Relaxed surfaces of Ca2SiO4 (P21/c)

Miller indices refer to the conventional cell with roughly a = 5.5 Å, b = 6.8 Å, c = 10.4 Å, beta = 117.2°. A slab's termination, or an adsorbate's site, needn't be the most stable one. Unless it was free, the lattice is the bulk crystal's, which may come from another functional.

A (10-1) slab (16 Ca, 32 O and 8 Si atoms), relaxed in r2SCAN+rVV10:
56
Lattice="6.7177 0 0 0 9.2494 0 0 0 25.8122" pbc="T T F"
O 5.914 7.799 7.484
O 2.693 5.782 7.702
Ca 1.486 7.724 7.897
O 0.152 4.858 8.281
O 3.406 8.782 8.25
Ca 4.908 5.917 8.499
Si 5.04 8.716 8.486
O 5.485 1.013 8.637
Si 1.689 5.126 8.788
Ca 0.004 2.772 9.18
Ca 3.307 1.671 9.267
O 2.219 3.691 9.352
O 5.266 7.93 9.949
O 1.604 6.307 9.959
O 1.122 1.307 10.385
O 4.858 2.803 10.524
O 4.635 5.422 10.922
O 3.387 0.463 11.271
Ca 5.659 0.572 11.296
Ca 3.301 7.376 11.268
Si 5.212 4.018 11.53
Ca 6.712 6.639 11.642
Si 1.873 0.783 11.73
Ca 2.322 3.975 11.655
O 0.097 4.12 11.694
O 1.102 8.666 12.195
O 1.783 1.93 12.895
O 2.255 5.953 12.851
O 4.935 7.791 12.917
O 4.463 3.768 12.961
O 5.616 1.055 13.617
O 6.621 5.602 14.118
Si 4.845 8.938 14.082
Ca 0.006 3.082 14.17
Ca 4.396 5.746 14.157
Si 1.506 5.703 14.282
O 3.33 0.009 14.541
Ca 3.417 2.346 14.544
Ca 1.059 9.149 14.516
O 2.083 4.3 14.89
O 1.859 6.919 15.288
O 5.595 8.414 15.427
O 1.452 1.791 15.863
O 5.114 3.415 15.853
O 4.499 6.03 16.46
Ca 3.411 8.05 16.545
Ca 6.714 6.95 16.632
Si 5.029 4.596 17.024
O 1.233 8.709 17.175
Si 1.678 1.006 17.326
Ca 1.81 3.805 17.313
O 6.566 4.864 17.531
O 3.312 0.94 17.562
Ca 5.232 1.998 17.915
O 4.025 3.939 18.111
O 0.804 1.922 18.328

A (102) slab (32 Ca, 64 O and 16 Si atoms), relaxed in r2SCAN+rVV10:
112
Lattice="6.7177 0 0 0 18.1597 0 0 0 26.4705" pbc="T T F"
O 4.807 0.815 7.508
O 5.269 9.895 7.508
O 2.437 2.415 8.155
O 0.922 11.494 8.155
Ca 4.66 2.841 8.258
Ca 5.417 11.921 8.258
O 6.701 3.694 8.482
O 3.376 12.774 8.482
Si 5.413 0.113 8.801
Si 4.663 9.193 8.801
O 2.183 4.956 8.862
Ca 0.055 5.922 8.939
O 3.07 8.841 8.871
O 1.176 14.036 8.862
Ca 3.304 15.002 8.939
O 0.289 17.92 8.871
Ca 2.475 0.428 9.025
Si 1.524 3.455 8.972
Ca 0.884 9.507 9.025
Si 1.835 12.535 8.972
O 5.526 7.811 9.125
O 4.551 16.891 9.125
Ca 3.362 6.612 9.665
Ca 6.714 15.691 9.665
O 4.898 1.12 10.063
O 5.179 10.2 10.063
O 5.181 5.435 10.406
O 4.896 14.515 10.406
O 1.527 2.913 10.548
O 1.832 11.993 10.548
O 1.159 6.762 10.819
O 2.2 15.841 10.819
O 2.293 0.144 11.512
Ca 6.708 1.428 11.509
O 3.428 7.996 11.535
O 1.066 9.224 11.512
Ca 3.368 10.508 11.509
O 6.649 17.075 11.535
Ca 5.655 7.931 11.581
Ca 4.422 17.011 11.581
Si 4.828 4.867 11.875
Si 1.86 7.828 11.864
Si 5.249 13.947 11.875
Si 1.499 16.908 11.864
Ca 1.027 4.725 11.999
Ca 2.332 13.805 11.999
Ca 3.358 2.135 12.12
O 5.516 3.405 12.12
O 3.24 4.813 12.118
Ca 0.001 11.215 12.12
O 4.561 12.485 12.12
O 0.119 13.893 12.118
O 5.532 5.873 12.973
O 4.545 14.952 12.973
O 5.042 0.667 13.08
O 5.034 9.746 13.08
O 1.675 7.313 13.39
O 1.683 16.393 13.39
O 1.186 2.107 13.497
O 2.173 11.187 13.497
O 3.478 3.167 14.353
O 1.202 4.575 14.351
Ca 3.36 5.844 14.351
O 6.598 12.247 14.353
O 2.157 13.655 14.351
Ca 6.717 14.924 14.351
Ca 5.691 3.255 14.472
Ca 4.386 12.334 14.472
Si 4.858 0.151 14.606
Si 1.89 3.112 14.595
Si 5.219 9.231 14.606
Si 1.469 12.192 14.595
Ca 1.063 0.048 14.889
O 0.069 9.064 14.936
Ca 2.296 9.128 14.889
O 3.29 18.144 14.936
Ca 0.01 6.551 14.961
O 4.425 7.835 14.959
Ca 3.349 15.631 14.961
O 5.652 16.915 14.959
O 5.558 1.218 15.651
O 4.518 10.298 15.651
O 5.19 5.066 15.923
O 4.886 14.146 15.923
O 1.537 2.545 16.064
O 1.822 11.624 16.064
O 1.82 6.859 16.408
O 1.539 15.939 16.408
Ca 3.355 1.368 16.805
Ca 0.004 10.448 16.805
O 1.192 0.169 17.345
O 2.167 9.248 17.345
Ca 4.243 7.552 17.445
Ca 5.834 16.632 17.445
Ca 6.663 2.057 17.531
Si 5.194 4.524 17.499
Ca 3.414 11.137 17.531
Si 4.882 13.604 17.499
O 4.535 3.023 17.608
O 6.429 8.219 17.6
O 5.542 12.103 17.608
O 3.648 17.299 17.6
Si 1.304 7.866 17.67
Si 2.054 16.946 17.67
O 0.017 4.285 17.989
O 3.342 13.365 17.989
Ca 2.058 5.138 18.213
Ca 1.301 14.218 18.213
O 4.281 5.565 18.316
O 5.796 14.645 18.316
O 1.91 7.164 18.963
O 1.448 16.244 18.963

A (010) slab (16 Ca, 32 O and 8 Si atoms), relaxed in r2SCAN+rVV10:
56
Lattice="5.4815 0 0 -0.7965 9.215 0 0 0 28.6533" pbc="T T F"
O 3.17 4.426 7.636
Ca 3.361 6.588 7.803
O 4.501 8.259 8.672
O 1.952 0.601 8.804
Ca 4.101 1.071 8.781
O 1.502 7.105 8.901
O 5.137 3.12 9.132
Si 3.795 4.044 9.062
Si 0.553 8.396 9.295
O 4.197 5.503 9.755
Ca 1.015 5.009 9.865
O 2.669 3.368 10.04
Ca 1.132 1.817 10.788
O 4.35 0.714 10.924
O 0.407 8.488 10.919
Ca 3.586 7.42 11.005
O 2.115 5.869 11.99
O 0.47 3.904 12.079
Ca 3.637 3.988 12.07
Si 3.95 0.788 12.486
O -0.504 6.343 12.621
O 2.631 1.728 12.661
Si 0.784 5.359 12.798
O 2.82 8.503 13.076
Ca 0.478 8.573 13.167
O 5.249 1.26 13.353
Ca 1.299 2.75 14.301
O 3.561 4.039 14.292
O 1.123 5.176 14.361
Ca 3.386 6.465 14.353
O -0.564 7.955 15.3
Ca 4.207 0.642 15.486
O 1.865 0.712 15.577
Si 3.901 3.856 15.855
O 5.189 2.872 16.032
O 2.054 7.487 15.992
Si 0.735 8.427 16.167
Ca 1.048 5.227 16.584
O 4.215 5.311 16.574
O 2.57 3.346 16.663
Ca 1.099 1.795 17.648
O 4.278 0.727 17.734
O 0.335 8.501 17.73
Ca 3.553 7.398 17.865
O 2.016 5.847 18.613
Ca 3.67 4.206 18.788
O 0.488 3.712 18.898
Si 4.132 0.819 19.359
O -0.452 6.095 19.521
Si 0.89 5.171 19.591
O 3.183 2.11 19.753
O 2.733 8.614 19.85
Ca 0.584 8.144 19.872
O 0.184 0.956 19.982
Ca 1.324 2.627 20.851
O 1.515 4.789 21.017

A (100) slab (24 Ca, 48 O and 12 Si atoms), relaxed in r2SCAN+rVV10:
84
Lattice="6.7177 0 0 0 10.3376 0 0 0 29.5163" pbc="T T F"
Ca 0.328 2.803 7.93
Ca 3.03 7.971 7.93
O 0.549 0.698 8.238
O 2.81 5.867 8.238
O 0.194 5.046 8.337
O 3.165 10.215 8.337
O 2.167 3.469 8.913
O 1.192 8.637 8.913
O 5.096 2.521 9.028
Si 1.675 5.021 9.03
O 4.981 7.69 9.028
Si 1.684 10.19 9.03
Ca 5.237 0.105 9.058
Ca 4.84 5.274 9.058
O 1.76 0.288 10.625
Si 5.291 2.713 10.621
O 1.599 5.457 10.625
Si 4.786 7.882 10.621
Ca 2.364 2.582 10.887
Ca 0.995 7.751 10.887
O 0.136 2.696 10.99
O 3.223 7.865 10.99
O 4.606 4.121 11.104
O 5.47 9.29 11.104
O 4.508 1.558 11.487
O 5.568 6.727 11.487
Ca 0.032 4.752 12.269
Ca 3.326 9.921 12.269
Ca 0.03 0.54 12.367
Ca 3.329 5.709 12.367
O 2.251 3.722 13.059
O 1.107 8.891 13.059
O 2.212 1.224 13.642
O 1.146 6.393 13.642
O 6.625 2.608 13.664
Ca 4.412 2.656 13.729
O 3.452 7.777 13.664
Ca 5.664 7.825 13.729
O 5.049 5.075 13.913
O 5.027 10.244 13.913
Si 1.473 2.645 14.027
Si 1.886 7.814 14.027
Si 5.245 0.24 15.489
Si 4.832 5.409 15.489
O 1.691 2.978 15.604
O 1.668 8.147 15.604
Ca 2.305 0.229 15.787
Ca 1.054 5.398 15.787
O 0.093 0.277 15.853
O 4.505 1.661 15.875
O 3.266 5.446 15.853
O 5.571 6.83 15.875
O 5.61 4.332 16.457
O 4.466 9.501 16.457
Ca 6.688 2.345 17.149
Ca 3.388 7.513 17.149
Ca 3.391 3.302 17.247
Ca 6.685 8.471 17.247
O 2.209 1.327 18.029
O 1.15 6.496 18.029
O 1.247 3.933 18.412
O 2.112 9.101 18.412
O 6.582 0.189 18.526
O 3.495 5.358 18.526
Ca 4.354 0.303 18.63
Ca 5.723 5.472 18.63
Si 1.427 0.172 18.895
O 4.957 2.597 18.891
Si 1.932 5.341 18.895
O 5.119 7.766 18.891
O 1.622 0.364 20.488
Ca 1.481 2.78 20.458
Si 5.034 3.033 20.486
O 1.737 5.532 20.488
Ca 1.878 7.949 20.458
Si 5.043 8.202 20.486
O 5.525 4.585 20.603
O 4.551 9.754 20.603
O 3.553 3.008 21.179
O 6.524 8.176 21.179
O 6.168 2.187 21.278
O 3.908 7.356 21.278
Ca 6.389 0.082 21.586
Ca 3.687 5.251 21.586

A (001) slab (16 Ca, 32 O and 8 Si atoms), relaxed in r2SCAN+rVV10:
56
Lattice="5.4815 0 0 0 6.7177 0 0 0 32.5486" pbc="T T F"
Ca 4.088 6.547 7.708
O 0.141 5.003 7.826
O 2.826 4.523 8.025
O 1.901 0.208 8.556
O 4.888 1.934 8.563
Si 1.523 5.333 8.569
Ca 1.673 2.447 8.805
Ca 4.397 4.342 9.852
O 4.211 6.571 10.05
Si 4.582 1.423 10.083
O 1.325 4.68 10.094
O 3.274 2.291 10.572
O 0.41 1.721 11.018
Ca 2.076 6.692 11.235
Ca 1.8 3.38 12.124
O 3.43 5.053 12.278
O 0.579 5.637 12.728
Si 4.722 4.828 13.233
Ca 4.961 1.043 13.339
O 2.621 1.189 13.25
O 5.058 3.261 13.388
O 2 3.456 14.547
Ca 2.088 5.67 14.609
Si 2.316 1.89 14.709
O 4.429 5.531 14.695
O 0.972 1.095 15.219
O 3.585 1.659 15.703
Ca 5.244 3.369 15.822
Ca 4.969 0.01 16.727
O 1.147 5.018 16.845
O 3.759 4.454 17.329
Si 2.416 5.249 17.84
O 0.303 2.172 17.853
Ca 2.644 2.311 17.94
O 2.732 0.097 18.002
Ca 5.253 4.402 19.209
O 5.155 6.62 19.161
Si 0.01 1.469 19.316
O 2.111 4.548 19.299
O 4.153 2.278 19.821
O 1.302 1.694 20.271
Ca 2.932 0.022 20.425
Ca 2.656 3.333 21.314
O 4.322 5.08 21.531
O 1.458 5.649 21.976
O 3.407 1.321 22.455
O 0.521 3.212 22.499
Si 0.15 4.781 22.466
Ca 0.334 0.983 22.696
Ca 3.059 5.806 23.744
Si 3.209 1.974 23.979
O 2.831 3.567 23.993
O 5.326 5.293 23.985
O 1.906 1.164 24.523
O 4.591 1.644 24.723
Ca 0.644 3.188 24.841

A (10-1) slab (24 Ca, 48 O and 12 Si atoms), relaxed in r2SCAN+rVV10 with the first 34 atoms held:
84
Lattice="6.7177 0 0 0 9.2494 0 0 0 31.2733" pbc="T T F"
O 1.147 8.731 12.073
O 1.675 2.011 12.794
O 4.483 3.579 12.841
O 2.235 6.142 12.971
O 5.042 7.71 13.018
O 5.571 0.99 13.739
Ca 0.013 3.103 14.095
O 6.619 5.511 14.089
Ca 4.401 5.605 14.141
Si 4.825 8.838 14.174
Ca 3.372 2.229 14.448
Si 1.466 5.744 14.368
Ca 1.042 8.977 14.402
O 3.26 9.071 14.453
O 2.212 4.343 14.804
O 1.683 6.872 15.524
O 5.594 8.44 15.572
O 1.124 1.754 15.702
O 5.034 3.322 15.749
O 4.506 5.851 16.47
O 3.458 1.123 16.82
Ca 3.346 7.964 16.826
Ca 5.676 1.216 16.871
Si 5.252 4.45 16.905
Si 1.893 1.355 17.099
Ca 2.317 4.588 17.132
O 0.099 4.682 17.184
Ca 6.704 7.09 17.178
O 1.147 9.203 17.534
O 1.675 2.483 18.255
O 4.483 4.051 18.302
O 2.235 6.614 18.432
O 5.042 8.182 18.48
O 5.571 1.462 19.2
O 5.889 7.738 7.551
O 2.669 5.848 7.722
Ca 1.459 7.778 8.027
O 0.16 4.899 8.334
O 3.414 8.771 8.356
Ca 4.874 5.898 8.537
Si 5.053 8.704 8.537
O 5.523 0.997 8.559
Si 1.702 5.158 8.817
Ca 0.076 2.746 9.04
Ca 3.375 1.717 9.234
O 2.268 3.723 9.342
O 1.661 6.292 10.039
O 5.316 7.987 10.033
O 1.195 1.302 10.251
O 4.98 2.853 10.363
O 4.567 5.429 10.978
O 3.452 0.583 11.313
Ca 5.704 0.653 11.347
Ca 3.325 7.465 11.352
Si 5.237 4.013 11.455
Si 1.898 0.866 11.648
Ca 2.324 4.146 11.653
O 0.106 4.2 11.653
Ca 6.712 6.66 11.655
Si 4.82 0.078 19.625
Ca 0.006 3.533 19.618
Ca 4.394 6.048 19.62
O 6.611 5.993 19.621
Si 1.481 6.181 19.818
Ca 1.014 0.291 19.926
Ca 3.393 2.728 19.921
O 3.266 0.361 19.96
O 2.151 4.764 20.295
O 1.738 7.34 20.91
O 5.523 8.891 21.022
O 1.402 2.206 21.24
O 5.057 3.902 21.235
O 4.45 6.47 21.931
Ca 3.343 8.477 22.039
Ca 6.641 7.447 22.234
Si 5.015 5.036 22.456
Si 1.665 1.489 22.736
Ca 1.843 4.295 22.736
O 1.195 9.196 22.715
O 3.303 1.423 22.917
O 6.558 5.294 22.939
Ca 5.259 2.415 23.247
O 4.049 4.345 23.551
O 0.829 2.455 23.722
